Relaxed structures: Sc2Pt8As

In Sc2Pt8As, every As atom was replaced by P or Bi. Each began in the structure of Sc2Pt8As, and the atoms and the lattice relaxed within its symmetry.

Sc2Pt8As (P4/mmm), relaxed in r2SCAN (VASP):
{"group": "P4/mmm", "cell": {"a": 3.987, "c": 11.144}, "sites": [["As", "1c", 0.5, 0.5, 0], ["Pt", "2e", 0, 0.5, 0.5], ["Pt", "2h", 0.5, 0.5, 0.3211], ["Pt", "4i", 0, 0.5, 0.1407], ["Sc", "2g", 0, 0, 0.3206]]}

Sc2Pt8As (P4/mmm), relaxed in PBEsol (VASP):
{"group": "P4/mmm", "cell": {"a": 3.961, "c": 11.057}, "sites": [["As", "1c", 0.5, 0.5, 0], ["Pt", "2e", 0, 0.5, 0.5], ["Pt", "2h", 0.5, 0.5, 0.3213], ["Pt", "4i", 0, 0.5, 0.1413], ["Sc", "2g", 0, 0, 0.3208]]}

Sc2Pt8As (P4/mmm), relaxed in OFR2 (VASP):
{"group": "P4/mmm", "cell": {"a": 3.968, "c": 11.102}, "sites": [["As", "1c", 0.5, 0.5, 0], ["Pt", "2e", 0, 0.5, 0.5], ["Pt", "2h", 0.5, 0.5, 0.3215], ["Pt", "4i", 0, 0.5, 0.1418], ["Sc", "2g", 0, 0, 0.3208]]}

Sc2Pt8P (P4/mmm), relaxed in PBEsol (VASP):
{"group": "P4/mmm", "cell": {"a": 3.936, "c": 10.9}, "sites": [["P", "1c", 0.5, 0.5, 0], ["Pt", "2e", 0, 0.5, 0.5], ["Pt", "2h", 0.5, 0.5, 0.3176], ["Pt", "4i", 0, 0.5, 0.1319], ["Sc", "2g", 0, 0, 0.3173]]}

Sc2Pt8P (P4/mmm), relaxed in OFR2 (VASP):
{"group": "P4/mmm", "cell": {"a": 3.944, "c": 10.939}, "sites": [["P", "1c", 0.5, 0.5, 0], ["Pt", "2e", 0, 0.5, 0.5], ["Pt", "2h", 0.5, 0.5, 0.3178], ["Pt", "4i", 0, 0.5, 0.1323], ["Sc", "2g", 0, 0, 0.3173]]}

Sc2Pt8Bi (P4/mmm), relaxed in PBEsol (VASP):
{"group": "P4/mmm", "cell": {"a": 3.958, "c": 11.851}, "sites": [["Bi", "1c", 0.5, 0.5, 0], ["Pt", "2e", 0, 0.5, 0.5], ["Pt", "2h", 0.5, 0.5, 0.3337], ["Pt", "4i", 0, 0.5, 0.1685], ["Sc", "2g", 0, 0, 0.3325]]}

Sc2Pt8Bi (P4/mmm), relaxed in OFR2 (VASP):
{"group": "P4/mmm", "cell": {"a": 3.971, "c": 11.849}, "sites": [["Bi", "1c", 0.5, 0.5, 0], ["Pt", "2e", 0, 0.5, 0.5], ["Pt", "2h", 0.5, 0.5, 0.3333], ["Pt", "4i", 0, 0.5, 0.1676], ["Sc", "2g", 0, 0, 0.3321]]}
